Relaxed point defects in TaPO5 (C2/c)

Each is one defect in a periodic cell, named by the atoms that it adds and removes. Nearby atoms may have rearranged, and its site needn't be the most stable one. Unless it was free, the lattice is the bulk crystal's, which may come from another functional.

One interstitial H atom (HO50P10Ta10, charge -1), loosely relaxed in r2SCAN:
71
Lattice="-7.3496 -3.7021 6.4749 3.6285 -7.4042 -6.4638 3.8138 -7.4042 6.4416" pbc="T T T"
P 2.577 -6.594 -4.8
O 2.021 -5.701 -3.67
O 1.568 -9.112 -2.659
O 3.61 -11.065 -2.194
O -0.194 -7.406 -2.221
P 4.678 -11.979 -1.592
P 0.901 -8.242 -1.581
O 0.859 -4.248 -1.622
O 1.954 -7.359 -0.938
O 4.012 -12.914 -0.556
O 0.274 -1.775 -0.577
O 0.285 -9.152 -0.504
Ta -0.014 -3.693 -0.068
Ta 0.01 -11.073 -0.027
H -2.389 -8.933 0.02
O 3.421 -9.299 0.521
O -0.256 -5.553 0.591
O 1.748 -3.656 0.906
O 1.731 -11.06 0.998
O 5.328 -14.974 1.156
O -2.005 -7.205 1.185
O 2.782 -14.222 1.528
O -0.894 -10.583 1.633
P 2.803 -10.183 1.619
O 2.841 -6.847 1.602
O -0.854 -3.096 1.626
P -0.871 -6.396 1.715
O -3.572 -11.067 2.22
O 3.875 -11.061 2.232
O 0.194 -7.32 2.292
O -1.536 -13.025 2.648
O 2.189 -9.279 2.694
O -1.397 -5.488 2.831
Ta 1.904 -14.764 3.156
Ta -1.824 -11.136 3.206
Ta 1.949 -7.35 3.224
Ta -1.722 -3.582 3.236
O 1.64 -12.875 3.717
O -2.107 -9.233 3.747
O 1.638 -5.466 3.75
O 3.721 -7.415 4.136
O -0.136 -11.232 4.271
O -3.816 -7.482 4.262
O 0.866 -15.304 4.615
O -2.785 -11.644 4.824
P -2.707 -8.336 4.837
O -2.689 -4.14 4.848
P 0.979 -12.09 4.874
O 1.105 -7.905 4.87
O -1.619 -7.438 5.396
O -5.341 -3.741 5.446
O -1.598 -14.848 5.509
O 2.026 -11.147 5.481
O 0.47 -13.034 5.936
O -3.27 -9.217 5.962
Ta 0.277 -15.083 6.44
Ta 0.09 -7.405 6.429
Ta -3.6 -11.115 6.469
O -0.61 -16.836 6.927
O -0.248 -9.322 6.901
O -3.924 -5.569 6.935
O -1.861 -11.118 7.471
P -0.789 -10.193 8.044
P -4.535 -6.486 8.005
O -0.772 -14.461 8.084
O -3.441 -7.357 8.577
O 0.326 -11.009 8.675
O -1.404 -9.277 9.109
Ta -1.697 -14.844 9.627
O -1.966 -12.932 10.196
P -2.595 -12.021 11.257
